Relaxed structures: P42/mnm FeF2(110) on I4/mmm Na2HgO2(001)

1 cell of FeF2(110) on 2 of Na2HgO2(001), with [001] along [010]; the film is strained by +2.5% and +0.6% in the plane and −0.4% along its normal. The learned potential PET-MAD placed the film on the substrate, for up to three pairs of terminations. DFT then relaxed up to 6 Å on each side of the interface, with the rest of the substrate held and the rest of the film rigid, and the same atoms of each slab alone.

The interface (28 F, 14 Fe, 6 Hg, 12 Na and 12 O atoms), relaxed in r2SCAN+rVV10:
72
Lattice="3.349 0 0 0 6.698 0 0 0 56" pbc="T T F"
Na 1.682 1.675 7.414
Na 1.682 5.024 7.414
O 0.01 -0.001 7.733
O 0.01 3.348 7.733
Hg 0.006 0.002 9.726
Hg 0.006 3.352 9.726
O 3.346 -0.001 11.708
O 3.346 3.348 11.708
Na 1.675 1.675 12.07
Na 1.675 5.024 12.07
Na 0 0 13.995
Na 0 3.349 13.995
O 1.675 1.675 14.366
O 1.675 5.024 14.366
Hg 1.675 1.675 16.36
Hg 1.675 5.024 16.36
O 1.675 1.675 18.355
O 1.675 5.024 18.355
Na 0 0 18.726
Na 0 3.349 18.726
Na 1.682 1.656 20.756
O 0.043 3.352 20.844
Na 1.682 5.045 20.757
O 3.348 0.002 21.555
Hg 3.24 3.344 22.795
Hg 0.07 6.692 23.552
O 3.108 3.332 24.716
Na 1.556 1.908 25.576
Na 1.549 4.755 25.573
O 0.173 6.684 25.61
F 0.518 3.329 27.023
Fe 0.327 6.682 27.6
F 2.031 1.316 27.812
F 2.03 5.349 27.807
Fe 2.182 3.333 28.18
F 0.488 3.342 29.392
F 0.391 6.685 29.705
Fe 2.08 6.687 31.083
F 2.107 1.976 31.207
F 2.107 4.701 31.209
Fe 0.432 3.339 31.293
F 0.42 6.687 32.502
F 0.42 3.338 33.196
F 2.095 1.297 34.475
Fe 2.095 3.337 34.475
F 2.095 5.378 34.471
Fe 0.42 6.686 34.475
F 0.42 3.338 35.755
F 0.42 6.687 36.449
F 2.095 2.029 37.724
Fe 0.42 3.337 37.728
F 2.095 4.646 37.728
Fe 2.095 6.686 37.728
F 0.42 6.687 39.008
F 0.42 3.338 39.702
F 2.095 1.297 40.981
Fe 2.095 3.337 40.981
F 2.095 5.378 40.977
Fe 0.42 6.686 40.981
F 0.42 3.338 42.261
F 0.42 6.687 42.955
F 2.096 2.006 44.199
Fe 0.419 3.337 44.239
F 2.096 4.67 44.2
Fe 2.098 6.686 44.168
F 0.425 6.684 45.44
F 0.417 3.343 46.18
Fe 0.433 6.69 47.375
F 2.106 1.214 47.567
Fe 2.117 3.34 47.606
F 2.108 5.469 47.569
F 0.446 3.334 48.647

The strained slab of P42/mnm FeF2(110) alone (28 F and 14 Fe atoms), relaxed in r2SCAN+rVV10:
42
Lattice="3.349 0 0 0 6.698 0 0 0 35.84" pbc="T T F"
F 0.573 3.338 6.967
F 2.194 1.212 8.029
Fe 2.207 3.339 8.009
F 2.195 5.466 8.027
Fe 0.525 6.687 8.243
F 0.404 3.34 9.466
F 0.437 6.686 10.171
F 2.1 1.987 11.442
Fe 0.425 3.338 11.409
F 2.101 4.69 11.442
Fe 2.108 6.687 11.456
F 0.43 6.687 12.693
F 0.431 3.338 13.387
F 2.105 1.297 14.667
Fe 2.105 3.337 14.666
F 2.105 5.378 14.663
Fe 0.43 6.686 14.667
F 0.43 3.338 15.946
F 0.431 6.687 16.64
F 2.105 2.029 17.916
Fe 0.43 3.337 17.92
F 2.105 4.646 17.92
Fe 2.105 6.686 17.919
F 0.43 6.687 19.199
F 0.431 3.338 19.893
F 2.105 1.297 21.173
Fe 2.105 3.337 21.172
F 2.105 5.378 21.169
Fe 0.43 6.686 21.172
F 0.43 3.338 22.452
F 0.431 6.687 23.146
F 2.106 2.006 24.39
Fe 0.43 3.338 24.43
F 2.106 4.67 24.391
Fe 2.108 6.686 24.359
F 0.435 6.684 25.631
F 0.427 3.343 26.372
Fe 0.444 6.69 27.567
F 2.116 1.214 27.759
Fe 2.127 3.34 27.797
F 2.118 5.469 27.761
F 0.457 3.334 28.839
